Relaxed point defects in Zn4Ta2O9 (P-3c1)

Each is one defect in a periodic cell, named by the atoms that it adds and removes. Nearby atoms may have rearranged, and its site needn't be the most stable one. Unless it was free, the lattice is the bulk crystal's, which may come from another functional.

One Ta vacancy (O72Ta15Zn32, charge -5), loosely relaxed in r2SCAN:
119
Lattice="10.344 0 0 5.172 8.9582 0 0 0 14.1514" pbc="T T T"
Zn 5.172 2.986 0.092
Zn 10.358 2.854 0.467
Zn 7.635 7.52 0.473
Zn 13.037 7.544 0.467
O 8.395 0.257 1.088
O 5.943 1.461 1.079
O 1.196 1.561 1.091
O 3.465 3.08 1.081
O 6.108 4.416 1.081
O 5.924 7.141 1.09
O 3.488 0.044 1.23
O 8.562 3 1.225
O 11.222 4.605 1.213
O 3.464 5.915 1.227
O 8.719 5.896 1.212
O 11.09 7.418 1.206
Ta 5.212 0.041 2.003
Ta 2.603 4.424 2.003
Ta 7.702 4.491 2.004
Zn 2.231 1.267 2.648
Zn 8.132 1.296 2.646
Zn 5.154 6.395 2.648
Zn 10.344 5.97 2.776
O 6.643 0.079 3.524
O 4.362 1.27 3.537
O 7.065 3.143 3.538
O 1.92 3.167 3.527
O 4.089 4.546 3.537
O 6.955 5.716 3.527
O 9.245 4.498 3.587
O 12.169 5.757 3.586
O 9.623 7.661 3.585
O 9.605 1.423 3.823
O 14.653 7.605 3.829
O 6.776 8.886 3.829
Zn 5.172 2.986 3.991
Zn 10.431 3.064 4.319
Zn 7.788 7.351 4.316
Zn 12.817 7.5 4.319
Ta 0.001 0 4.931
Ta 5.139 0.053 5.055
Ta 7.729 4.426 5.054
Ta 2.647 4.483 5.056
O 11.237 4.377 5.847
O 8.513 6.001 5.845
O 11.282 7.545 5.844
O 5.956 1.543 5.895
O 3.529 3.03 5.896
O 6.033 4.39 5.9
O 11.081 1.542 6.013
O 8.642 3.091 5.999
O 13.69 5.94 6.001
O 6.134 7.551 6.017
O 13.816 8.832 6.016
O 8.702 8.891 6.002
Zn 7.784 1.449 6.797
Zn 2.531 1.495 6.795
Zn 5.199 6.019 6.796
Zn 10.344 5.974 6.766
Zn 5.173 2.987 7.233
Zn 10.341 2.938 7.288
Zn 7.717 7.494 7.287
Zn 12.976 7.489 7.288
O 9.497 4.574 8.236
O 11.981 5.938 8.236
O 9.558 7.406 8.234
O 6.871 0.088 8.279
O 4.228 1.452 8.276
O 6.977 2.934 8.275
O 1.815 2.966 8.278
O 4.317 4.573 8.276
O 6.836 5.907 8.281
O 1.733 0.125 8.351
O 9.374 1.438 8.353
O 4.415 7.397 8.352
Ta 7.778 4.463 9.046
Ta 12.936 4.505 9.045
Ta 10.32 8.95 9.045
Ta 0.002 0 9.11
Zn 10.345 5.972 9.824
Zn 2.583 1.496 9.864
Zn 7.757 1.487 9.866
Zn 5.178 5.974 9.865
O 8.869 0.013 10.638
O 0.751 1.273 10.638
O 5.893 1.282 10.567
O 3.337 3.213 10.566
O 8.541 3.196 10.583
O 6.289 4.463 10.566
O 11.454 4.497 10.58
O 8.512 5.751 10.581
O 13.649 5.797 10.583
O 5.902 7.671 10.638
O 11.07 7.668 10.579
O 8.846 8.923 10.582
Zn 5.173 2.987 11.282
Zn 10.39 2.986 11.455
Zn 7.738 7.426 11.458
Zn 12.908 7.503 11.455
Ta 7.804 4.446 12.132
Ta 12.938 4.533 12.131
Ta 10.294 8.936 12.131
Ta 0.002 0 12.215
O 12.024 3.079 12.848
O 6.999 5.964 12.849
O 12.012 8.872 12.847
O 4.327 1.542 12.878
O 9.61 1.586 12.918
O 6.844 2.975 12.876
O 4.346 4.438 12.877
O 14.512 7.528 12.915
O 6.914 8.801 12.919
O 9.492 4.393 12.955
O 12.139 6.022 12.954
O 9.404 7.499 12.952
Zn 2.568 1.497 13.911
Zn 7.763 1.476 13.909
Zn 5.184 5.985 13.91
Zn 10.344 5.972 13.978

One Ta vacancy (O72Ta15Zn32, charge -4, atomic moments summing to 0.9 μB), loosely relaxed in r2SCAN:
119
Lattice="10.344 0 0 5.172 8.9582 0 0 0 14.1514" pbc="T T T"
Zn 5.172 2.988 0.105
Zn 10.335 2.921 0.382
Zn 7.693 7.51 0.4
Zn 13.006 7.506 0.402
O 8.383 0.219 1.113
O 5.979 1.454 1.082
O 1.163 1.613 1.116
O 3.434 3.043 1.08
O 6.091 4.457 1.082
O 5.972 7.16 1.112
O 3.467 0.078 1.227
O 8.544 2.975 1.22
O 11.23 4.608 1.198
O 3.497 5.915 1.224
O 8.72 5.89 1.196
O 11.088 7.427 1.191
Ta 5.199 0.041 2
Ta 2.609 4.435 2.001
Ta 7.707 4.486 1.998
Zn 2.247 1.281 2.684
Zn 8.103 1.309 2.68
Zn 5.162 6.384 2.674
Zn 10.343 5.971 2.788
O 6.641 0.079 3.51
O 4.361 1.273 3.534
O 7.063 3.14 3.531
O 1.919 3.162 3.511
O 4.09 4.542 3.533
O 6.952 5.714 3.515
O 9.235 4.499 3.565
O 12.172 5.747 3.565
O 9.625 7.667 3.564
O 9.616 1.423 3.808
O 14.644 7.612 3.818
O 6.77 8.875 3.814
Zn 5.174 2.986 3.989
Zn 10.421 3.071 4.316
Zn 7.795 7.353 4.314
Zn 12.813 7.488 4.315
Ta 10.342 0 4.942
Ta 5.144 0.056 5.058
Ta 7.724 4.426 5.055
Ta 2.65 4.475 5.057
O 11.233 4.373 5.831
O 8.515 6.003 5.831
O 11.284 7.54 5.831
O 5.957 1.541 5.898
O 3.527 3.027 5.9
O 6.032 4.389 5.901
O 11.089 1.534 6.013
O 8.647 3.093 5.991
O 13.684 5.94 5.994
O 6.126 7.547 6.016
O 13.816 8.839 6.016
O 8.702 8.883 5.995
Zn 2.536 1.488 6.807
Zn 7.786 1.454 6.808
Zn 5.193 6.016 6.806
Zn 10.344 5.971 6.764
Zn 5.173 2.985 7.239
Zn 10.348 2.934 7.283
Zn 7.711 7.486 7.282
Zn 12.974 7.494 7.284
O 9.496 4.571 8.234
O 11.982 5.936 8.236
O 9.559 7.405 8.235
O 6.867 0.086 8.285
O 4.227 1.448 8.276
O 6.98 2.932 8.275
O 1.816 2.968 8.284
O 4.316 4.575 8.276
O 6.838 5.901 8.285
O 1.734 0.119 8.356
O 9.377 1.439 8.357
O 4.412 7.396 8.357
Ta 7.781 4.461 9.048
Ta 12.936 4.506 9.048
Ta 10.319 8.946 9.048
Ta 5.174 8.957 9.109
Zn 10.346 5.972 9.821
Zn 2.583 1.495 9.866
Zn 7.758 1.486 9.865
Zn 5.179 5.974 9.866
O 8.869 0.013 10.647
O 0.752 1.271 10.647
O 5.897 1.278 10.579
O 3.333 3.211 10.579
O 8.537 3.194 10.592
O 6.291 4.466 10.578
O 11.455 4.5 10.591
O 8.516 5.747 10.591
O 13.653 5.792 10.592
O 5.903 7.67 10.648
O 11.067 7.666 10.592
O 8.848 8.926 10.592
Zn 5.173 2.986 11.273
Zn 10.388 2.983 11.424
Zn 7.74 7.43 11.431
Zn 12.913 7.499 11.43
Ta 7.798 4.447 12.134
Ta 12.94 4.528 12.135
Ta 10.302 8.942 12.135
Ta 0.001 0 12.208
O 4.341 1.539 12.889
O 9.607 1.572 12.944
O 6.843 2.989 12.891
O 12.015 3.074 12.868
O 4.337 4.432 12.892
O 7.003 5.975 12.863
O 14.525 7.533 12.944
O 6.903 8.816 12.947
O 12.021 8.867 12.868
O 9.491 4.376 12.966
O 12.154 6.027 12.965
O 9.392 7.512 12.966
Zn 2.571 1.502 13.913
Zn 7.758 1.477 13.915
Zn 5.193 5.986 13.916
Zn 10.345 5.976 13.96

One interstitial O atom (O73Ta16Zn32, charge -2), loosely relaxed in r2SCAN:
121
Lattice="10.344 0 0 5.172 8.9582 0 0 0 14.1514" pbc="T T T"
O 4.945 0.576 0.019
Zn 10.383 2.979 0.155
Zn 12.898 7.422 0.194
Zn 7.744 7.491 0.173
Zn 5.265 2.904 0.357
O 8.665 0.018 1.103
O 8.631 3.006 1.121
O 0.954 1.428 1.16
O 3.397 2.888 1.151
O 11.262 4.542 1.173
O 6.067 4.58 1.218
O 3.546 5.88 1.202
O 8.685 5.915 1.221
O 11.139 7.349 1.254
O 5.957 7.423 1.293
O 6.416 1.597 1.507
O 8.43 8.785 1.596
Ta 5.232 0.049 1.888
Ta 10.292 0.047 1.999
Ta 2.611 4.44 1.986
Ta 7.799 4.409 2.001
Zn 2.599 1.491 2.82
Zn 5.166 5.97 2.823
Zn 10.427 5.972 2.781
Zn 7.705 1.513 3.059
Zn 7.808 7.544 3.18
O 4.463 1.271 3.49
O 9.575 1.305 3.503
O 1.857 3.187 3.523
O 4.103 4.434 3.527
O 9.271 4.519 3.536
O 12.262 5.737 3.517
O 7.041 5.819 3.537
O 11.833 8.896 3.512
O 1.426 0.055 3.581
O 7.044 3.292 3.582
O 9.701 7.649 3.556
O 14.775 7.685 3.558
Zn 5.206 2.952 4.319
Zn 10.34 2.986 4.3
Zn 12.93 7.472 4.326
Ta 2.609 4.484 5.078
Ta 7.778 4.619 5.099
Ta 5.23 8.908 5.111
Ta 10.29 8.918 5.056
O 5.967 1.546 5.79
O 8.694 3.097 5.849
O 11.226 4.41 5.838
O 11.104 1.551 5.854
O 3.557 3.054 5.877
O 6.077 4.435 5.912
O 13.701 6.018 5.887
O 11.315 7.557 5.912
O 13.809 8.883 5.882
O 8.603 6.017 5.999
O 6.053 7.51 5.992
O 8.665 8.938 5.952
Zn 7.74 1.515 6.803
Zn 5.148 5.981 6.917
Zn 10.406 6.001 6.893
Zn 2.591 1.513 6.959
Zn 10.288 2.992 7.246
Zn 7.783 7.477 7.205
Zn 5.181 3 7.287
Zn 12.941 7.543 7.363
O 1.763 3.035 8.125
O 1.709 0.07 8.196
O 4.284 1.474 8.238
O 6.873 0.133 8.341
O 9.421 1.439 8.259
O 6.983 2.944 8.25
O 4.275 4.617 8.267
O 9.46 4.559 8.284
O 6.814 5.919 8.307
O 11.98 5.977 8.274
O 9.575 7.429 8.295
O 4.4 7.459 8.34
Ta 12.874 4.462 9.025
Ta 5.099 0.039 9.116
Ta 0.079 0.054 9.074
Ta 7.752 4.479 9.072
Zn 7.704 1.447 9.849
Zn 5.128 6.006 9.878
Zn 10.316 6.034 9.904
O 3.298 3.336 10.529
O 8.903 0.041 10.629
O 11.094 1.313 10.641
O 8.428 3.145 10.632
O 6.233 4.487 10.628
O 11.41 4.513 10.574
O 8.476 5.687 10.626
O 13.621 5.85 10.641
O 5.928 7.692 10.642
O 8.841 8.855 10.586
O 5.869 1.27 10.672
O 11.023 7.692 10.689
Zn 2.646 1.525 10.801
Zn 5.129 3.011 11.339
Zn 10.298 3.029 11.325
Zn 7.759 7.383 11.342
Zn 12.871 7.571 11.274
Ta 12.925 4.577 12.137
Ta 7.694 4.422 12.168
Ta 15.459 8.926 12.183
Ta 5.113 0.042 12.298
O 3.941 1.663 12.39
O 12.158 8.815 12.846
O 11.935 3.093 12.866
O 9.42 4.373 12.939
O 9.296 7.425 12.866
O 9.547 1.524 12.966
O 6.734 2.998 13.011
O 4.254 4.398 12.978
O 6.954 5.965 12.982
O 12.098 6.006 13.023
O 14.616 7.474 13.009
O 6.854 8.889 12.985
Zn 2.596 1.543 13.905
Zn 10.272 5.976 13.925
Zn 7.738 1.431 13.986
Zn 5.177 5.931 13.984

One interstitial O atom (O73Ta16Zn32, charge -1, atomic moments summing to 0.9 μB), loosely relaxed in r2SCAN:
121
Lattice="10.344 0 0 5.172 8.9582 0 0 0 14.1514" pbc="T T T"
O 5.04 0.757 0.04
Zn 10.366 3.001 0.17
Zn 12.909 7.426 0.206
Zn 7.711 7.475 0.155
Zn 5.219 2.946 0.32
O 8.658 0.034 1.103
O 8.608 2.992 1.129
O 0.941 1.438 1.162
O 3.369 2.895 1.162
O 6.058 4.574 1.203
O 11.242 4.568 1.191
O 3.547 5.883 1.198
O 8.667 5.933 1.231
O 11.124 7.384 1.23
O 5.964 7.427 1.297
O 6.413 1.562 1.49
O 8.46 8.826 1.514
Ta 5.223 0.033 1.937
Ta 10.289 0.049 1.999
Ta 7.785 4.419 1.998
Ta 2.601 4.452 1.997
Zn 2.597 1.508 2.832
Zn 5.151 5.973 2.831
Zn 10.418 5.959 2.813
Zn 7.727 1.506 3.042
Zn 7.794 7.53 3.141
O 4.456 1.272 3.501
O 9.585 1.304 3.506
O 1.846 3.198 3.528
O 4.092 4.438 3.529
O 9.256 4.509 3.535
O 7.028 5.805 3.531
O 12.256 5.754 3.525
O 9.682 7.659 3.536
O 11.828 8.907 3.507
O 1.443 0.051 3.567
O 7.034 3.266 3.557
O 14.773 7.692 3.553
Zn 5.203 2.965 4.333
Zn 10.339 2.985 4.323
Zn 12.93 7.477 4.355
Ta 2.607 4.483 5.084
Ta 7.782 4.611 5.095
Ta 5.239 8.903 5.108
Ta 10.281 8.925 5.072
O 5.967 1.537 5.8
O 8.693 3.088 5.845
O 11.223 4.404 5.844
O 11.108 1.544 5.857
O 3.556 3.052 5.876
O 6.072 4.419 5.898
O 13.701 6.015 5.899
O 11.311 7.55 5.892
O 13.816 8.87 5.877
O 8.6 6.005 5.999
O 6.058 7.503 5.985
O 8.66 8.929 5.96
Zn 7.75 1.504 6.798
Zn 5.155 5.972 6.908
Zn 10.409 5.991 6.889
Zn 2.586 1.513 6.959
Zn 7.778 7.469 7.207
Zn 5.189 3.001 7.292
Zn 10.289 2.989 7.26
Zn 12.953 7.527 7.369
O 1.767 3.026 8.138
O 1.71 0.065 8.199
O 4.286 1.469 8.229
O 6.879 0.123 8.337
O 9.416 1.435 8.262
O 6.993 2.942 8.259
O 4.282 4.605 8.274
O 9.469 4.56 8.294
O 6.821 5.916 8.302
O 11.988 5.963 8.284
O 4.407 7.448 8.34
O 9.592 7.421 8.287
Ta 12.884 4.449 9.035
Ta 0.078 0.047 9.071
Ta 5.104 0.037 9.093
Ta 7.759 4.481 9.077
Zn 7.71 1.458 9.83
Zn 5.132 5.999 9.858
Zn 10.329 6.032 9.887
O 8.887 0.039 10.629
O 11.095 1.304 10.637
O 8.436 3.153 10.64
O 3.306 3.303 10.553
O 6.247 4.497 10.627
O 11.422 4.508 10.589
O 8.493 5.701 10.635
O 13.633 5.823 10.648
O 5.917 7.689 10.638
O 8.853 8.832 10.57
O 5.854 1.289 10.665
O 11.045 7.696 10.696
Zn 2.648 1.495 10.773
Zn 5.135 3.028 11.35
Zn 10.303 3.019 11.324
Zn 7.747 7.387 11.331
Zn 12.894 7.544 11.28
Ta 12.913 4.572 12.144
Ta 5.146 0.031 12.238
Ta 7.706 4.43 12.164
Ta 15.453 8.921 12.17
O 3.893 1.568 12.427
O 11.926 3.098 12.883
O 9.337 7.495 12.927
O 12.152 8.839 12.867
O 9.568 1.536 12.951
O 6.742 2.999 13.003
O 4.26 4.354 12.973
O 9.418 4.392 12.962
O 6.956 5.98 12.97
O 12.106 6.013 13.028
O 14.596 7.471 13.002
O 6.837 8.867 12.981
Zn 2.526 1.543 13.923
Zn 7.785 1.455 13.95
Zn 10.278 5.981 13.947
Zn 5.168 5.928 13.97

One interstitial Zn atom (O72Ta16Zn33, charge +1, atomic moments summing to 0.7 μB), loosely relaxed in r2SCAN:
121
Lattice="10.344 0 0 5.172 8.9582 0 0 0 14.1514" pbc="T T T"
Zn 10.346 2.972 0.209
Zn 7.746 7.466 0.209
Zn 12.94 7.472 0.207
O 3.447 0.096 1.196
O 8.616 0.119 1.196
O 0.967 1.432 1.198
O 6.033 1.487 1.22
O 8.534 2.934 1.195
O 3.444 2.987 1.215
O 6.032 4.473 1.216
O 11.19 4.578 1.168
O 3.532 5.923 1.197
O 8.717 5.934 1.173
O 5.928 7.401 1.195
O 11.126 7.402 1.164
Ta 7.817 4.499 1.982
Ta 12.878 4.519 1.982
Ta 10.332 8.889 1.982
Ta 5.17 8.955 1.988
Zn 5.169 2.983 2.381
Zn 2.549 1.465 2.843
Zn 7.794 1.473 2.841
Zn 5.164 6.013 2.844
Zn 10.341 5.97 2.826
O 6.638 0.003 3.52
O 9.624 1.287 3.534
O 4.437 1.366 3.531
O 1.855 3.203 3.519
O 6.938 3.16 3.53
O 4.132 4.429 3.53
O 9.243 4.458 3.513
O 7.015 5.75 3.517
O 12.201 5.776 3.514
O 9.583 7.683 3.514
O 14.757 7.693 3.535
O 6.642 8.933 3.534
Zn 10.354 2.977 4.284
Zn 7.743 7.457 4.286
Zn 12.929 7.478 4.287
Zn 5.17 2.986 4.824
Ta 7.771 4.489 5.058
Ta 12.911 4.485 5.062
Ta 10.346 8.941 5.063
Ta 15.514 8.957 5.081
O 8.538 6.022 5.848
O 11.288 7.508 5.85
O 5.938 1.495 5.949
O 11.114 1.542 5.873
O 8.694 3.037 5.854
O 3.493 3.063 5.944
O 6.078 4.397 5.943
O 11.201 4.384 5.851
O 13.706 6.01 5.857
O 6.12 7.516 5.874
O 8.627 8.865 5.855
O 13.791 8.854 5.874
Zn 10.343 5.971 6.832
Zn 2.577 1.479 6.862
Zn 7.773 1.492 6.863
Zn 5.165 5.983 6.862
Zn 10.345 2.977 7.294
Zn 7.75 7.465 7.293
Zn 12.935 7.469 7.295
Zn 5.172 2.984 7.552
O 9.492 4.582 8.242
O 11.974 5.927 8.242
O 9.568 7.403 8.24
O 1.714 0.099 8.256
O 6.887 0.085 8.263
O 4.212 1.421 8.301
O 9.4 1.433 8.258
O 1.804 2.948 8.263
O 7.006 2.934 8.299
O 4.298 4.596 8.299
O 6.826 5.92 8.264
O 4.404 7.42 8.256
Ta 7.791 4.5 9.057
Ta 12.893 4.494 9.056
Ta 10.348 8.915 9.056
Ta 5.172 8.956 9.061
Zn 2.582 1.477 9.883
Zn 7.771 1.495 9.885
Zn 5.163 5.981 9.885
Zn 10.344 5.97 9.888
O 0.738 1.279 10.609
O 5.921 1.262 10.599
O 3.306 3.193 10.599
O 8.508 3.206 10.596
O 6.289 4.496 10.599
O 11.447 4.477 10.607
O 8.499 5.763 10.608
O 13.655 5.76 10.595
O 5.913 7.675 10.609
O 11.088 7.67 10.607
O 8.871 8.943 10.597
O 14.038 8.956 10.609
Zn 5.173 2.985 11.078
Zn 10.339 2.979 11.337
Zn 7.757 7.471 11.338
Zn 12.938 7.462 11.337
Ta 7.768 4.481 12.153
Ta 12.922 4.484 12.152
Ta 10.342 8.948 12.152
Ta 5.172 8.957 12.154
O 4.343 1.509 12.922
O 6.862 3 12.914
O 4.311 4.44 12.915
O 9.487 4.374 12.938
O 12.155 6.024 12.94
O 9.391 7.511 12.938
O 9.597 1.543 12.959
O 12.016 3.047 12.985
O 6.978 5.983 12.988
O 14.552 7.535 12.956
O 6.885 8.83 12.957
O 12.04 8.879 12.983
Zn 2.57 1.469 13.936
Zn 7.783 1.49 13.934
Zn 5.16 5.993 13.935
Zn 10.343 5.97 13.882
Zn 5.173 2.986 13.987

One interstitial Ta atom (O72Ta17Zn32, charge +5), loosely relaxed in r2SCAN:
121
Lattice="10.344 0 0 5.172 8.9582 0 0 0 14.1514" pbc="T T T"
Zn 5.213 2.993 0.134
Zn 10.313 3.011 0.132
Zn 7.749 7.42 0.131
Zn 12.931 7.46 0.077
O 3.487 0.101 1.207
O 8.564 0.071 1.16
O 0.938 1.399 1.206
O 6.073 1.425 1.169
O 8.526 2.913 1.188
O 3.335 2.953 1.209
O 11.24 4.538 1.181
O 6.022 4.59 1.187
O 8.726 5.92 1.182
O 3.541 5.97 1.162
O 11.169 7.374 1.16
O 5.957 7.455 1.169
Ta 7.759 4.478 1.953
Ta 12.928 4.628 1.977
Ta 10.489 8.877 1.975
Ta 15.378 8.864 1.972
Ta 2.584 1.48 2.239
Zn 7.793 1.567 2.759
Zn 5.22 5.897 2.764
Zn 10.265 5.956 2.765
O 6.644 0.036 3.513
O 1.643 0.133 3.454
O 9.63 1.235 3.522
O 4.225 1.344 3.459
O 1.889 2.967 3.465
O 7.014 3.208 3.51
O 4.019 4.465 3.529
O 9.228 4.46 3.508
O 12.164 5.727 3.516
O 7.034 5.757 3.508
O 4.473 7.658 3.515
O 9.628 7.71 3.522
Zn 5.221 3.003 4.288
Zn 10.293 3.001 4.292
Zn 7.762 7.41 4.297
Zn 12.928 7.464 4.305
Zn 2.587 1.507 4.938
Ta 7.756 4.478 5.064
Ta 12.964 4.574 5.093
Ta 10.403 8.884 5.082
Ta 15.425 8.933 5.088
O 5.918 1.538 5.773
O 11.159 1.497 5.836
O 3.483 3.027 5.846
O 8.715 3.031 5.848
O 6.029 4.372 5.848
O 11.222 4.355 5.775
O 8.531 6.031 5.844
O 6.13 7.534 5.781
O 8.633 8.913 5.831
O 13.713 6.063 5.883
O 11.319 7.488 5.879
O 13.758 8.846 5.879
Zn 7.725 1.52 6.849
Zn 10.333 5.931 6.851
Zn 5.214 5.981 6.856
Zn 5.207 3.03 7.314
Zn 10.283 2.995 7.316
Zn 7.776 7.411 7.316
Zn 2.584 1.491 7.387
Zn 12.93 7.465 7.396
O 6.89 0.111 8.229
O 9.418 1.407 8.219
O 7.012 2.936 8.226
O 4.267 4.577 8.22
O 9.465 4.604 8.227
O 6.795 5.896 8.231
O 11.973 5.913 8.234
O 4.407 7.412 8.234
O 9.586 7.454 8.213
O 1.714 0 8.267
O 4.313 1.483 8.264
O 12.072 2.995 8.262
Ta 7.757 4.478 9.046
Ta 5.192 0 9.056
Ta 12.917 4.496 9.057
Ta 5.162 8.938 9.056
Zn 7.757 1.511 9.844
Zn 5.187 5.96 9.849
Zn 10.326 5.961 9.847
Zn 2.585 1.49 10.164
O 8.859 0.014 10.594
O 5.929 1.257 10.592
O 11.068 1.282 10.615
O 3.334 3.206 10.613
O 8.5 3.198 10.578
O 6.281 4.474 10.579
O 11.462 4.507 10.594
O 3.338 5.759 10.594
O 8.493 5.759 10.579
O 5.881 7.67 10.594
O 11.076 7.662 10.589
O 8.87 8.942 10.611
Zn 12.929 7.466 11.215
Zn 5.201 2.972 11.256
Zn 10.341 3.018 11.254
Zn 7.731 7.443 11.256
Ta 7.759 4.476 12.116
Ta 12.94 4.551 12.13
Ta 10.403 8.911 12.126
Ta 15.447 8.925 12.131
O 4.461 1.541 12.905
O 6.818 3.05 12.938
O 11.949 3.089 12.907
O 9.465 4.371 12.937
O 6.995 6.005 12.935
O 12.129 6.035 12.945
O 14.568 7.48 12.944
O 6.867 8.799 12.905
O 12.096 8.866 12.937
O 9.595 1.5 12.999
O 4.265 4.37 12.996
O 9.416 7.555 12.994
Zn 2.586 1.491 13.177
Zn 7.756 1.522 13.849
Zn 10.314 5.95 13.855
Zn 5.207 5.951 13.857

One interstitial Ta atom (O72Ta17Zn32, charge +4, atomic moments summing to 0.8 μB), loosely relaxed in r2SCAN:
121
Lattice="10.344 0 0 5.172 8.9582 0 0 0 14.1514" pbc="T T T"
Zn 5.217 2.998 0.144
Zn 10.307 3.014 0.146
Zn 7.747 7.414 0.143
Zn 12.931 7.463 0.088
O 3.517 0.018 1.237
O 8.559 0.076 1.166
O 0.843 1.421 1.233
O 6.099 1.429 1.158
O 8.519 2.922 1.174
O 3.395 3.031 1.237
O 6.03 4.593 1.174
O 11.224 4.566 1.165
O 8.72 5.914 1.172
O 3.545 5.981 1.166
O 5.948 7.435 1.161
O 11.17 7.371 1.164
Ta 7.757 4.477 1.952
Ta 12.915 4.637 1.985
Ta 10.494 8.887 1.983
Ta 15.383 8.859 1.983
Ta 2.584 1.487 2.198
Zn 7.789 1.558 2.754
Zn 5.214 5.911 2.756
Zn 10.273 5.958 2.756
O 1.587 0.077 3.433
O 4.305 1.333 3.437
O 1.863 3.055 3.434
O 6.661 0.026 3.526
O 9.604 1.233 3.544
O 7.018 3.207 3.505
O 4.025 4.497 3.546
O 9.225 4.468 3.503
O 7.028 5.752 3.504
O 12.163 5.753 3.528
O 4.451 7.652 3.528
O 9.646 7.695 3.543
Zn 5.21 3.008 4.248
Zn 10.301 3.001 4.252
Zn 7.767 7.414 4.252
Zn 12.93 7.464 4.313
Zn 2.588 1.495 4.837
Ta 7.757 4.475 5.059
Ta 12.951 4.564 5.083
Ta 10.408 8.897 5.08
Ta 15.435 8.93 5.082
O 5.931 1.543 5.787
O 11.184 1.495 5.816
O 3.464 3.004 5.819
O 8.718 3.033 5.844
O 6.029 4.366 5.845
O 11.212 4.362 5.785
O 8.527 6.03 5.842
O 6.131 7.523 5.785
O 8.627 8.934 5.813
O 13.701 6.045 5.903
O 11.316 7.504 5.9
O 13.776 8.84 5.9
Zn 7.74 1.512 6.851
Zn 10.333 5.941 6.852
Zn 5.202 5.974 6.853
Zn 2.585 1.491 7.333
Zn 5.214 3.009 7.291
Zn 10.301 3.006 7.291
Zn 7.76 7.413 7.291
Zn 12.93 7.464 7.399
O 9.432 1.413 8.206
O 7.016 2.93 8.225
O 4.27 4.558 8.208
O 9.467 4.604 8.226
O 6.793 5.891 8.225
O 11.971 5.91 8.25
O 9.574 7.456 8.204
O 1.711 0.005 8.253
O 6.894 0.111 8.25
O 4.308 1.474 8.253
O 1.738 2.99 8.255
O 4.41 7.406 8.251
Ta 7.758 4.476 9.042
Ta 12.925 4.485 9.057
Ta 5.167 8.946 9.055
Ta 10.353 8.955 9.055
Zn 7.75 1.5 9.853
Zn 5.182 5.97 9.855
Zn 10.339 5.956 9.852
Zn 2.585 1.49 10.205
O 8.861 0.01 10.59
O 5.916 1.259 10.598
O 11.064 1.285 10.607
O 3.344 3.207 10.608
O 8.496 3.193 10.574
O 6.281 4.48 10.573
O 11.465 4.49 10.6
O 3.336 5.756 10.592
O 8.499 5.755 10.573
O 5.891 7.676 10.599
O 11.074 7.661 10.59
O 8.868 8.934 10.606
Zn 12.929 7.464 11.232
Zn 5.205 2.976 11.278
Zn 10.335 3.013 11.279
Zn 7.735 7.438 11.276
Ta 7.759 4.476 12.11
Ta 12.939 4.532 12.133
Ta 10.387 8.919 12.132
Ta 15.462 8.934 12.133
O 4.442 1.533 12.922
O 6.813 3.047 12.922
O 11.965 3.076 12.924
O 9.468 4.37 12.924
O 6.992 6.008 12.922
O 12.14 6.031 12.938
O 14.564 7.492 12.937
O 6.868 8.818 12.921
O 12.086 8.86 12.934
O 9.584 1.513 12.975
O 4.28 4.374 12.976
O 9.409 7.539 12.976
Zn 2.586 1.49 13.423
Zn 7.752 1.514 13.861
Zn 5.196 5.96 13.863
Zn 10.325 5.952 13.863
